Relaxed structures from a DFT study of Mg on Si's site in Si (Fd-3m)

They can include metastable forms and reference structures, such as a clean host or a free molecule. Learned potentials proposed many of the starting structures, and made any amorphous part.

A periodic cell (MgSi255, charge +1, net moment 1 μB), relaxed in r2SCAN:
256
Lattice="-10.8885 10.8885 10.8885 10.8885 -10.8885 10.8885 10.8885 10.8885 -10.8885" pbc="T T T"
Si 9.516 6.805 -6.805
Mg 14.944 6.829 -6.778
Si 8.159 8.167 -5.443
Si 13.438 8.334 -5.272
Si 9.521 4.078 -4.079
Si 6.802 6.804 -4.082
Si 9.521 9.526 -4.084
Si 6.803 12.248 -4.086
Si 12.211 6.787 -4.045
Si 5.445 2.73 -2.731
Si 10.887 2.72 -2.722
Si 16.336 2.697 -2.698
Si 2.722 5.444 -2.722
Si 8.161 5.443 -2.72
Si 13.612 5.442 -2.708
Si 5.442 8.164 -2.722
Si 10.858 8.171 -2.692
Si 8.161 10.89 -2.72
Si 5.443 13.608 -2.725
Si 4.077 1.375 -1.376
Si 9.525 1.358 -1.359
Si 1.361 4.085 -1.361
Si 6.801 4.082 -1.36
Si 12.245 4.078 -1.355
Si 4.082 6.804 -1.361
Si 1.363 9.526 -1.36
Si 6.803 9.524 -1.361
Si 4.087 12.233 -1.377
Si 6.807 14.968 -1.366
Si 4.082 17.693 -1.369
Si 14.965 1.345 -1.346
Si 9.508 6.798 -1.342
Si -0.001 -0.001 0
Si 5.447 0.023 -0.024
Si 10.89 0 -0.001
Si 16.333 -0.01 0.009
Si 2.722 2.725 -0.001
Si 8.166 2.724 -0.001
Si 13.61 2.719 0.004
Si 0.008 5.442 0.009
Si 5.442 5.444 0
Si 10.886 5.443 0.005
Si 2.722 8.164 0
Si 8.155 8.168 0.011
Si 5.443 10.884 -0.001
Si 2.718 13.585 -0.025
Si 8.165 13.61 0.001
Si 4.074 -1.335 1.333
Si 4.09 14.941 1.332
Si 1.333 17.702 1.332
Si 9.529 -1.363 1.362
Si 14.968 -1.367 1.366
Si 20.409 -1.358 1.358
Si 1.357 1.366 1.358
Si 6.803 1.363 1.362
Si 12.248 1.359 1.364
Si 17.689 1.361 1.361
Si -1.363 4.085 1.361
Si 4.081 4.085 1.361
Si 9.525 4.082 1.364
Si 14.97 4.081 1.363
Si 1.365 6.807 1.366
Si 6.798 6.802 1.367
Si 12.247 6.804 1.364
Si -1.361 9.526 1.364
Si 4.083 9.524 1.36
Si 9.527 9.524 1.362
Si 1.361 12.245 1.362
Si 6.807 12.244 1.359
Si 2.596 16.204 2.594
Si 10.892 -2.722 2.722
Si 16.332 -2.725 2.724
Si 2.724 0.012 2.721
Si 8.189 0.023 2.718
Si 13.61 -0.001 2.724
Si 19.049 0.001 2.722
Si -0.003 2.725 2.722
Si 5.444 2.727 2.721
Si 10.896 2.73 2.721
Si 16.33 2.721 2.723
Si -2.723 5.445 2.724
Si 2.723 5.443 2.724
Si 8.165 5.444 2.724
Si 13.611 5.445 2.722
Si -0.001 8.164 2.724
Si 5.441 8.166 2.725
Si 10.887 8.164 2.724
Si 2.72 10.882 2.721
Si 8.167 10.884 2.723
Si -0.025 13.586 2.718
Si 5.442 13.599 2.723
Si -0.014 19.051 2.721
Si 9.534 -4.084 4.083
Si 14.971 -4.084 4.084
Si 12.25 -1.362 4.084
Si 17.69 -1.361 4.083
Si 1.324 -1.326 4.067
Si 6.832 -1.335 4.091
Si -1.38 1.378 4.077
Si 4.082 1.371 4.084
Si 9.542 1.375 4.088
Si 14.97 1.36 4.083
Si 1.359 4.085 4.083
Si 6.805 4.085 4.084
Si 12.253 4.087 4.085
Si -1.362 6.805 4.083
Si 4.082 6.805 4.084
Si 9.526 6.804 4.084
Si 1.359 9.525 4.084
Si 6.805 9.524 4.083
Si -1.377 12.234 4.089
Si 4.082 12.24 4.083
Si 1.333 14.942 4.092
Si 6.833 14.941 4.075
Si -4.086 14.97 4.084
Si 10.892 -5.446 5.446
Si 16.332 -5.443 5.443
Si 8.176 -2.723 5.444
Si 13.609 -2.725 5.443
Si 5.444 0.012 5.441
Si 10.891 0 5.444
Si 16.33 -0.001 5.443
Si -2.733 2.731 5.447
Si 2.72 2.728 5.446
Si 8.167 2.724 5.444
Si 13.61 2.721 5.443
Si -0.001 5.445 5.444
Si 5.442 5.443 5.443
Si 10.887 5.444 5.443
Si 16.33 5.445 5.445
Si -2.724 8.165 5.444
Si 2.723 8.166 5.443
Si 8.165 8.164 5.444
Si -0.003 10.884 5.445
Si 5.444 10.882 5.446
Si -2.727 13.608 5.445
Si 2.722 13.598 5.444
Si -0.015 16.33 5.442
Si -0.03 0.028 5.45
Si 9.53 -6.806 6.805
Si 14.969 -6.802 6.801
Si 6.833 -4.075 6.833
Si 12.251 -4.084 6.807
Si 9.532 -1.359 6.809
Si 14.972 -1.367 6.801
Si 4.099 -1.326 6.842
Si 1.361 1.366 6.805
Si 6.808 1.365 6.809
Si 12.251 1.361 6.805
Si -1.362 4.084 6.803
Si 4.083 4.085 6.807
Si 9.527 4.085 6.805
Si 14.971 4.081 6.803
Si -4.084 6.804 6.804
Si 1.365 6.803 6.801
Si 6.8 6.807 6.801
Si 12.247 6.805 6.803
Si -1.363 9.524 6.805
Si 4.082 9.525 6.807
Si 9.526 9.526 6.803
Si -4.087 12.248 6.805
Si 1.357 12.243 6.809
Si 6.804 12.245 6.804
Si 4.074 14.942 6.832
Si 10.891 -8.169 8.168
Si 8.19 -5.449 8.19
Si 5.444 -2.726 8.18
Si 10.891 -2.723 8.168
Si 2.715 0.028 8.195
Si 8.166 -0.001 8.167
Si 13.608 -0.01 8.157
Si -0.003 2.726 8.169
Si 5.443 2.725 8.168
Si 10.886 2.72 8.163
Si -2.722 5.444 8.164
Si 2.722 5.445 8.167
Si 8.157 5.442 8.158
Si 13.608 5.442 8.161
Si -5.445 8.166 8.162
Si 0.008 8.167 8.157
Si 5.442 8.164 8.167
Si 10.886 8.165 8.163
Si -2.722 10.888 8.164
Si 2.721 10.884 8.168
Si 8.167 10.884 8.168
Si 9.525 -9.527 9.526
Si 6.803 -6.805 9.53
Si 4.082 -4.084 9.538
Si 9.542 -4.079 9.543
Si 1.361 -1.362 9.533
Si 6.808 -1.359 9.534
Si -1.361 1.359 9.527
Si 4.088 1.378 9.546
Si 9.528 1.362 9.529
Si 1.363 4.084 9.528
Si 6.804 4.085 9.529
Si 12.25 4.083 9.524
Si -1.346 6.8 9.512
Si 4.082 6.805 9.528
Si 9.511 6.809 9.512
Si -4.085 9.525 9.525
Si 1.36 9.524 9.529
Si 6.801 9.526 9.527
Si 8.166 -8.168 10.891
Si 5.445 -5.446 10.894
Si 2.72 -2.722 10.895
Si 8.167 -2.723 10.893
Si -0.003 0.001 10.893
Si 5.444 0.001 10.893
Si 10.886 -0.004 10.887
Si 2.719 2.732 10.899
Si 8.163 2.72 10.888
Si -5.446 5.444 10.878
Si 0.002 5.444 10.888
Si 5.442 5.445 10.889
Si 10.864 5.439 10.864
Si -8.167 8.165 10.878
Si -2.698 8.168 10.864
Si 2.722 8.164 10.889
Si 8.162 8.165 10.887
Si -1.358 4.079 12.247
Si -4.055 6.796 12.22
Si 1.362 6.804 12.249
Si 6.802 6.805 12.249
Si 6.805 -4.083 12.252
Si 4.083 -1.361 12.253
Si 1.363 1.36 12.251
Si 6.805 1.361 12.253
Si 4.085 4.088 12.255
Si 9.524 4.083 12.251
Si -5.319 8.287 13.485
Si 5.442 -2.725 13.611
Si 2.722 -0.001 13.613
Si 8.157 -0.009 13.61
Si 0.002 2.72 13.611
Si 5.442 2.721 13.612
Si -2.713 5.444 13.612
Si 2.721 5.445 13.613
Si 8.16 5.442 13.61
Si 6.799 -6.801 14.97
Si 4.082 -4.084 14.972
Si 1.365 -1.367 14.97
Si 6.8 -1.366 14.974
Si -1.346 1.344 14.967
Si 4.082 1.36 14.972
Si 1.362 4.081 14.972
Si 2.723 -2.725 16.333
Si 0.008 -0.01 16.335
Si 5.442 -0.001 16.332
Si -2.698 2.697 16.337
Si 2.722 2.721 16.332
Si -5.317 5.315 16.458
Si 4.081 -1.361 17.692
Si 1.361 1.361 17.691
Si 2.721 0 19.052
Si 1.357 -1.359 20.411

A periodic cell (MgSi255, charge +1, net moment 1 μB), relaxed in HSE06:
256
Lattice="-10.8781 10.8781 10.8781 10.8781 -10.8781 10.8781 10.8781 10.8781 -10.8781" pbc="T T T"
Si 9.506 6.799 -6.798
Si 8.151 8.16 -5.438
Si 9.512 4.075 -4.075
Si 6.795 6.798 -4.078
Si 9.512 9.518 -4.08
Si 6.797 12.237 -4.082
Si 4.079 14.956 -4.081
Si 12.196 6.776 -4.038
Si 5.44 2.727 -2.728
Si 10.877 2.718 -2.719
Si 16.322 2.696 -2.697
Si 2.72 5.44 -2.72
Si 8.154 5.438 -2.718
Si 13.601 5.437 -2.704
Si 5.437 8.157 -2.719
Si 10.847 8.166 -2.689
Si 8.154 10.88 -2.717
Si 5.438 13.596 -2.723
Si 4.074 1.373 -1.374
Si 9.516 1.358 -1.358
Si 1.36 4.081 -1.361
Si 6.795 4.079 -1.359
Si 12.234 4.075 -1.353
Si 4.078 6.798 -1.359
Si 1.362 9.518 -1.359
Si 6.797 9.515 -1.36
Si 4.084 12.222 -1.375
Si 14.952 1.345 -1.346
Si 9.499 6.792 -1.341
Si -0.001 0 -0.001
Si 5.444 0.022 -0.023
Si 10.88 0.001 -0.001
Si 16.318 -0.008 0.008
Si 2.719 2.723 -0.002
Si 8.159 2.721 -0.001
Si 13.598 2.717 0.004
Si 0.008 5.437 0.008
Si 5.437 5.44 0
Si 10.876 5.438 0.005
Si 2.72 8.157 0
Si 8.148 8.16 0.011
Si 5.438 10.875 -0.001
Si 2.716 13.573 -0.025
Si 4.092 14.925 1.328
Si 1.331 17.69 1.329
Si 9.522 -1.361 1.36
Si 14.955 -1.364 1.364
Si 20.39 -1.356 1.355
Si 1.355 1.366 1.356
Si 6.798 1.362 1.361
Si 12.238 1.358 1.362
Si 17.673 1.361 1.36
Si -1.361 4.082 1.36
Si 4.078 4.081 1.359
Si 9.517 4.079 1.363
Si 14.956 4.078 1.362
Si 1.363 6.8 1.364
Si 6.793 6.796 1.366
Si 12.236 6.798 1.363
Si -1.359 9.518 1.362
Si 4.079 9.516 1.359
Si 9.518 9.515 1.361
Si 1.361 12.234 1.36
Si 6.802 12.232 1.357
Si 2.589 16.182 2.584
Si 10.883 -2.719 2.719
Si 16.316 -2.722 2.721
Si 2.723 0.015 2.718
Si 8.182 0.022 2.715
Si 13.598 0 2.721
Si 19.032 0.001 2.719
Si -0.002 2.724 2.719
Si 5.44 2.725 2.718
Si 10.886 2.727 2.718
Si 16.316 2.719 2.721
Si -2.72 5.44 2.721
Si 2.721 5.439 2.721
Si 8.158 5.44 2.721
Si 13.599 5.44 2.72
Si 0 8.157 2.721
Si 5.436 8.159 2.722
Si 10.878 8.157 2.721
Si 2.718 10.872 2.718
Si 8.159 10.875 2.72
Si -0.023 13.574 2.715
Si 5.438 13.585 2.72
Si -0.016 19.033 2.718
Si 9.528 -4.08 4.079
Si 14.957 -4.079 4.08
Mg 4.047 -4.048 4.111
Si 12.24 -1.359 4.08
Si 17.673 -1.359 4.078
Si 1.318 -1.319 4.057
Si 6.829 -1.332 4.092
Si -1.379 1.378 4.073
Si 4.079 1.371 4.08
Si 9.532 1.373 4.084
Si 14.957 1.36 4.079
Si 1.358 4.082 4.078
Si 6.799 4.081 4.08
Si 12.242 4.083 4.081
Si -1.36 6.799 4.079
Si 4.079 6.799 4.08
Si 9.518 6.798 4.08
Si 1.359 9.516 4.08
Si 6.799 9.516 4.079
Si -1.374 12.223 4.084
Si 4.079 12.228 4.079
Si 1.331 14.927 4.092
Si -4.082 14.956 4.08
Si 10.883 -5.44 5.44
Si 16.317 -5.438 5.438
Si 8.172 -2.72 5.439
Si 13.597 -2.722 5.437
Si -0.031 0.03 5.446
Si 5.44 0.015 5.435
Si 10.881 0.001 5.439
Si 16.315 0 5.438
Si -2.73 2.73 5.441
Si 2.718 2.727 5.44
Si 8.16 2.723 5.439
Si 13.598 2.719 5.438
Si -0.001 5.441 5.438
Si 5.437 5.439 5.438
Si 10.878 5.44 5.438
Si -2.72 8.158 5.438
Si 2.721 8.159 5.437
Si 8.158 8.157 5.438
Si -0.002 10.874 5.439
Si 5.44 10.872 5.44
Si -2.724 13.595 5.439
Si 2.72 13.584 5.439
Si -0.016 16.315 5.436
Si 2.529 -2.531 5.629
Si 9.522 -6.799 6.798
Si 14.955 -6.795 6.795
Si 6.829 -4.067 6.827
Si 12.24 -4.079 6.8
Si 9.524 -1.357 6.802
Si 14.958 -1.365 6.794
Si 4.101 -1.319 6.84
Si 1.36 1.366 6.798
Si 6.803 1.366 6.803
Si 12.24 1.36 6.799
Si -1.36 4.08 6.796
Si 4.08 4.082 6.8
Si 9.519 4.081 6.799
Si -4.079 6.798 6.797
Si 1.364 6.797 6.794
Si 6.794 6.8 6.795
Si 12.237 6.799 6.797
Si -1.361 9.516 6.799
Si 4.078 9.516 6.8
Si 9.517 9.518 6.796
Si -4.082 12.237 6.799
Si 1.356 12.232 6.802
Si 6.798 12.234 6.798
Si 4.066 14.927 6.827
Si 13.596 -0.009 8.15
Si 0.008 8.16 8.15
Si 10.88 -8.16 8.16
Si 8.182 -5.444 8.181
Si 5.44 -2.723 8.175
Si 10.881 -2.72 8.16
Si 2.712 0.03 8.189
Si 8.159 0 8.159
Si -0.003 2.723 8.161
Si 5.439 2.724 8.16
Si 10.877 2.718 8.156
Si -2.719 5.439 8.155
Si 2.72 5.441 8.159
Si 8.15 5.437 8.151
Si 13.596 5.438 8.153
Si -5.438 8.16 8.153
Si 5.438 8.157 8.159
Si 10.876 8.158 8.155
Si -2.719 10.879 8.156
Si 2.719 10.874 8.16
Si 8.159 10.875 8.16
Si 9.516 -9.517 9.517
Si 6.798 -6.798 9.521
Si 4.079 -4.079 9.531
Si 9.533 -4.075 9.533
Si 1.36 -1.361 9.525
Si 6.803 -1.356 9.525
Si -1.359 1.358 9.517
Si 4.086 1.378 9.537
Si 9.52 1.361 9.52
Si -4.076 4.076 9.513
Si 1.362 4.08 9.518
Si 6.799 4.082 9.52
Si 12.239 4.079 9.515
Si -6.799 6.798 9.509
Si -1.344 6.794 9.503
Si 4.079 6.799 9.519
Si 9.504 6.803 9.504
Si -4.08 9.517 9.515
Si 1.36 9.516 9.519
Si 6.796 9.518 9.517
Si 8.159 -8.16 10.88
Si 5.44 -5.441 10.884
Si 2.718 -2.719 10.886
Si 8.16 -2.72 10.882
Si -0.003 0.002 10.882
Si 5.439 0.001 10.883
Si 10.877 -0.003 10.877
Si -2.72 2.719 10.878
Si 2.717 2.73 10.889
Si 8.156 2.718 10.877
Si -5.44 5.439 10.866
Si 0.003 5.439 10.877
Si 5.438 5.44 10.878
Si 10.855 5.434 10.855
Si -8.159 8.158 10.864
Si -2.695 8.162 10.853
Si 2.72 8.158 10.878
Si 8.154 8.158 10.876
Si 6.799 -4.079 12.24
Si 4.08 -1.359 12.241
Si 1.362 1.359 12.239
Si 6.799 1.361 12.241
Si -1.355 4.076 12.235
Si 4.081 4.085 12.244
Si 9.515 4.08 12.239
Si -4.048 6.786 12.206
Si 1.361 6.798 12.237
Si 6.796 6.799 12.237
Si -6.812 9.546 12.208
Si -5.305 8.287 13.463
Si 5.437 -2.721 13.598
Si 2.72 0 13.6
Si 8.15 -0.008 13.596
Si 0.003 2.718 13.598
Si 5.437 2.719 13.599
Si -2.707 5.439 13.598
Si 2.719 5.441 13.6
Si 8.152 5.437 13.596
Si -4.048 4.047 14.944
Si 6.793 -6.794 14.955
Si 4.079 -4.079 14.958
Si 1.364 -1.365 14.956
Si 6.794 -1.364 14.959
Si -1.344 1.344 14.953
Si 4.079 1.36 14.958
Si 1.362 4.078 14.957
Si 5.437 -5.437 16.318
Si 2.721 -2.722 16.318
Si 0.008 -0.009 16.319
Si 5.438 0 16.316
Si -2.695 2.695 16.321
Si 2.72 2.719 16.317
Si -5.304 5.304 16.447
Si 4.078 -1.359 17.675
Si 1.36 1.36 17.675
Si 2.719 0.001 19.033
Si 1.356 -1.357 20.391

A periodic cell (MgSi255, charge +1, net moment 3 μB), relaxed in HSE06:
256
Lattice="-10.8781 10.8781 10.8781 10.8781 -10.8781 10.8781 10.8781 10.8781 -10.8781" pbc="T T T"
Si 10.862 8.158 -8.158
Si 9.506 6.799 -6.799
Si 10.862 5.44 -5.44
Si 8.152 8.16 -5.437
Si 9.512 4.075 -4.075
Si 6.796 6.798 -4.078
Si 9.514 9.518 -4.08
Si 6.798 12.237 -4.082
Si 4.08 14.956 -4.082
Si 14.941 4.046 -4.046
Si 12.204 6.782 -4.045
Si 5.44 2.728 -2.728
Si 10.877 2.719 -2.719
Si 16.322 2.694 -2.694
Si 2.72 5.44 -2.719
Si 8.154 5.439 -2.718
Si 13.598 5.44 -2.704
Si 5.437 8.158 -2.719
Si 10.852 8.164 -2.694
Si 8.155 10.879 -2.718
Si 5.438 13.596 -2.723
Si 4.074 1.376 -1.376
Si 9.516 1.358 -1.358
Si 1.36 4.082 -1.36
Si 6.796 4.08 -1.359
Si 12.233 4.075 -1.353
Si 4.079 6.799 -1.36
Si 1.362 9.518 -1.359
Si 6.798 9.516 -1.36
Si 4.084 12.222 -1.375
Si 14.952 1.344 -1.344
Si 9.502 6.794 -1.344
Si -0.001 0 0
Si 5.444 0.025 -0.025
Si 10.88 0.001 -0.001
Si 16.318 -0.009 0.009
Si 2.719 2.723 -0.001
Si 8.159 2.722 -0.001
Si 13.597 2.718 0.004
Si 0.008 5.437 0.009
Si 5.438 5.44 0
Si 10.876 5.439 0.004
Si 2.72 8.157 0
Si 8.149 8.16 0.009
Si 5.438 10.874 -0.002
Si 2.714 13.572 -0.025
Si 4.063 -1.326 1.326
Si 4.095 14.924 1.326
Si 1.325 17.693 1.326
Si 9.522 -1.361 1.361
Si 14.955 -1.364 1.365
Si 20.39 -1.356 1.356
Si 1.355 1.366 1.356
Si 6.798 1.364 1.361
Si 12.238 1.359 1.363
Si 17.674 1.36 1.36
Si -1.361 4.082 1.36
Si 4.078 4.082 1.359
Si 9.517 4.08 1.363
Si 14.956 4.078 1.362
Si 1.364 6.8 1.365
Si 6.794 6.797 1.365
Si 12.236 6.798 1.363
Si -1.36 9.518 1.363
Si 4.08 9.516 1.359
Si 9.519 9.516 1.36
Si 1.36 12.234 1.361
Si 6.802 12.232 1.356
Si 5.588 -2.57 2.57
Si 2.569 16.167 2.57
Si 10.884 -2.718 2.718
Si 16.316 -2.721 2.721
Si 2.72 0.015 2.72
Si 8.183 0.025 2.715
Si 13.598 0 2.721
Si 19.032 0.002 2.72
Si -0.002 2.723 2.72
Si 5.44 2.726 2.718
Si 10.886 2.728 2.718
Si 16.316 2.719 2.721
Si -2.72 5.44 2.721
Si 2.721 5.439 2.722
Si 8.158 5.44 2.721
Si 13.599 5.441 2.72
Si -0.001 8.157 2.721
Si 5.437 8.158 2.722
Si 10.878 8.158 2.721
Si 2.717 10.872 2.718
Si 8.16 10.874 2.72
Si -0.026 13.572 2.715
Si 5.438 13.582 2.72
Mg 4.078 -4.079 4.078
Si 9.529 -4.079 4.079
Si 14.957 -4.079 4.079
Si 12.24 -1.359 4.08
Si 17.674 -1.359 4.079
Si 1.326 -1.326 4.063
Si 6.832 -1.326 4.096
Si -1.376 1.376 4.074
Si 4.079 1.371 4.079
Si 9.534 1.376 4.085
Si 14.957 1.36 4.08
Si 1.358 4.082 4.079
Si 6.799 4.082 4.08
Si 12.242 4.084 4.081
Si -1.36 6.799 4.079
Si 4.079 6.799 4.079
Si 9.518 6.799 4.08
Si 1.358 9.516 4.08
Si 6.799 9.516 4.079
Si -1.376 12.222 4.085
Si 4.079 12.226 4.079
Si 1.325 14.924 4.096
Si -4.082 14.956 4.08
Si 10.884 -5.441 5.441
Si 16.317 -5.437 5.437
Si 8.173 -2.72 5.439
Si 13.597 -2.721 5.437
Si -0.026 0.025 5.444
Si 5.438 0.015 5.439
Si 10.881 0.002 5.439
Si 16.315 0 5.438
Si -2.729 2.728 5.441
Si 2.717 2.726 5.441
Si 8.16 2.723 5.439
Si 13.598 2.719 5.438
Si -0.001 5.44 5.438
Si 5.437 5.439 5.437
Si 10.878 5.44 5.438
Si -2.72 8.158 5.438
Si 2.721 8.158 5.437
Si 8.158 8.157 5.438
Si -0.002 10.874 5.439
Si 5.44 10.872 5.441
Si -2.724 13.596 5.439
Si 2.72 13.582 5.439
Si 5.587 -5.588 5.588
Si 2.57 -2.57 5.589
Si 9.522 -6.798 6.798
Si 14.955 -6.794 6.794
Si 6.832 -4.063 6.833
Si 12.24 -4.079 6.8
Si 9.524 -1.356 6.803
Si 14.959 -1.365 6.794
Si 4.095 -1.326 6.833
Si 1.36 1.364 6.798
Si 6.802 1.366 6.803
Si 12.24 1.36 6.799
Si -1.36 4.08 6.796
Si 4.08 4.082 6.8
Si 9.519 4.082 6.799
Si -4.079 6.798 6.796
Si 1.364 6.797 6.794
Si 6.794 6.8 6.794
Si 12.236 6.8 6.796
Si -1.361 9.516 6.799
Si 4.078 9.516 6.8
Si 9.517 9.518 6.796
Si -4.083 12.237 6.799
Si 1.355 12.232 6.803
Si 6.798 12.234 6.798
Si 13.596 -0.009 8.15
Si 8.149 5.437 8.15
Si 0.008 8.16 8.15
Si 10.88 -8.16 8.16
Si 8.183 -5.444 8.184
Si 5.438 -2.72 8.174
Si 10.881 -2.72 8.16
Si 2.714 0.025 8.184
Si 8.159 0 8.159
Si -0.002 2.722 8.16
Si 5.438 2.723 8.16
Si 10.876 2.718 8.156
Si -2.718 5.439 8.155
Si 2.72 5.44 8.159
Si 13.596 5.437 8.153
Si -5.438 8.16 8.153
Si 5.438 8.157 8.159
Si 10.876 8.158 8.155
Si -2.719 10.879 8.156
Si 2.719 10.874 8.16
Si 8.159 10.875 8.16
Si 9.516 -9.517 9.517
Si 6.798 -6.798 9.523
Si 4.079 -4.079 9.53
Si 9.534 -4.074 9.534
Si 1.36 -1.361 9.523
Si 6.802 -1.356 9.525
Si -1.359 1.358 9.517
Si 4.084 1.376 9.534
Si 9.519 1.361 9.52
Si -4.076 4.075 9.512
Si 1.362 4.08 9.518
Si 6.798 4.082 9.519
Si 12.238 4.08 9.514
Si -6.799 6.799 9.507
Si -1.344 6.794 9.503
Si 4.079 6.799 9.519
Si 9.502 6.804 9.503
Si -4.081 9.518 9.514
Si 1.36 9.516 9.519
Si 6.796 9.518 9.518
Si 8.159 -8.16 10.881
Si 5.44 -5.441 10.885
Si 2.717 -2.718 10.885
Si 8.16 -2.72 10.882
Si -0.002 0.001 10.881
Si 5.438 0.002 10.882
Si 10.876 -0.003 10.877
Si -2.72 2.719 10.878
Si 2.717 2.728 10.887
Si 8.155 2.718 10.877
Si -5.44 5.44 10.863
Si 0.003 5.439 10.877
Si 5.437 5.44 10.878
Si 10.852 5.434 10.853
Si -8.158 8.158 10.863
Si -2.695 8.164 10.853
Si 2.72 8.158 10.878
Si 8.154 8.158 10.877
Si 6.799 -4.079 12.241
Si 4.079 -1.359 12.241
Si 1.362 1.359 12.238
Si 6.798 1.36 12.241
Si -1.354 4.075 12.234
Si 4.08 4.084 12.243
Si 9.514 4.08 12.239
Si -4.046 6.782 12.204
Si 1.362 6.798 12.237
Si 6.796 6.8 12.237
Si 5.437 -2.721 13.598
Si 2.72 0 13.599
Si 8.149 -0.009 13.596
Si 0.003 2.718 13.598
Si 5.437 2.719 13.599
Si -2.705 5.44 13.599
Si 2.719 5.441 13.6
Si 8.152 5.437 13.596
Si -4.046 4.046 14.941
Si 6.794 -6.794 14.956
Si 4.079 -4.079 14.958
Si 1.364 -1.365 14.956
Si 6.794 -1.365 14.959
Si -1.344 1.344 14.952
Si 4.079 1.36 14.958
Si 1.362 4.078 14.957
Si 5.437 -5.437 16.317
Si 2.721 -2.721 16.317
Si 0.008 -0.009 16.319
Si 5.438 0 16.316
Si -2.695 2.694 16.323
Si 2.72 2.719 16.317
Si 4.078 -1.359 17.675
Si 1.36 1.36 17.675
Si 2.719 0.002 19.033
Si 1.355 -1.356 20.391
